Relaxed crystal structures

EuPd2Al (Pnma), relaxed in r2SCAN:
{"group": "Pnma", "cell": {"a": 7.472, "b": 6.987, "c": 5.96}, "sites": [["Eu", "4c", 0.025, 0.25, 0.1466], ["Pd", "8d", 0.1726, 0.0531, 0.5919], ["Al", "4c", 0.3794, 0.25, 0.8507]]}

Pd2MnAl (I4/mmm), relaxed in PBEsol:
{"group": "I4/mmm", "cell": {"a": 4.402, "c": 5.837}, "sites": [["Pd", "4d", 0, 0.5, 0.25], ["Mn", "2a", 0, 0, 0], ["Al", "2b", 0, 0, 0.5]]}

UPd2Al3 (P6/mmm), relaxed in r2SCAN:
{"group": "P6/mmm", "cell": {"a": 5.376, "c": 4.236}, "sites": [["U", "1a", 0, 0, 0], ["Pd", "2c", "1/3", "2/3", 0], ["Al", "3g", 0.5, 0, 0.5]]}

PuPdAl (Imma), relaxed in r2SCAN:
{"group": "Imma", "cell": {"a": 5.468, "b": 5.594, "c": 7.481}, "sites": [["Pu", "4e", 0, 0.25, 0.6341], ["Pd", "4a", 0, 0, 0], ["Al", "4c", 0.25, 0.25, 0.25]]}

ZrPdAl (Amm2), relaxed in r2SCAN:
{"group": "Amm2", "cell": {"a": 8.408, "b": 5.368, "c": 9.165}, "sites": [["Zr", "4c", 0.1814, 0, 0], ["Zr", "4c", 0.3014, 0, 0.332], ["Pd", "2a", 0, 0, 0.4974], ["Pd", "2b", 0.5, 0, 0.8292], ["Pd", "4d", 0, 0.2468, 0.2494], ["Al", "4c", 0.2454, 0, 0.6688], ["Al", "4e", 0.5, 0.2416, 0.0742]]}

MgPdAl (Amm2), relaxed in r2SCAN:
{"group": "Amm2", "cell": {"a": 8.122, "b": 5.398, "c": 9.238}, "sites": [["Mg", "4c", 0.1734, 0, 0], ["Mg", "4c", 0.2989, 0, 0.3351], ["Pd", "2a", 0, 0, 0.4998], ["Pd", "2b", 0.5, 0, 0.8341], ["Pd", "4d", 0, 0.2424, 0.255], ["Al", "4c", 0.2335, 0, 0.6736], ["Al", "4e", 0.5, 0.2465, 0.0756]]}

ZrPdAl (Amm2), relaxed in PBEsol:
{"group": "Amm2", "cell": {"a": 8.374, "b": 5.321, "c": 9.071}, "sites": [["Zr", "4c", 0.1804, 0, 0], ["Zr", "4c", 0.3011, 0, 0.3314], ["Pd", "2a", 0, 0, 0.4968], ["Pd", "2b", 0.5, 0, 0.8286], ["Pd", "4d", 0, 0.2467, 0.2491], ["Al", "4c", 0.2455, 0, 0.6681], ["Al", "4e", 0.5, 0.2409, 0.0733]]}
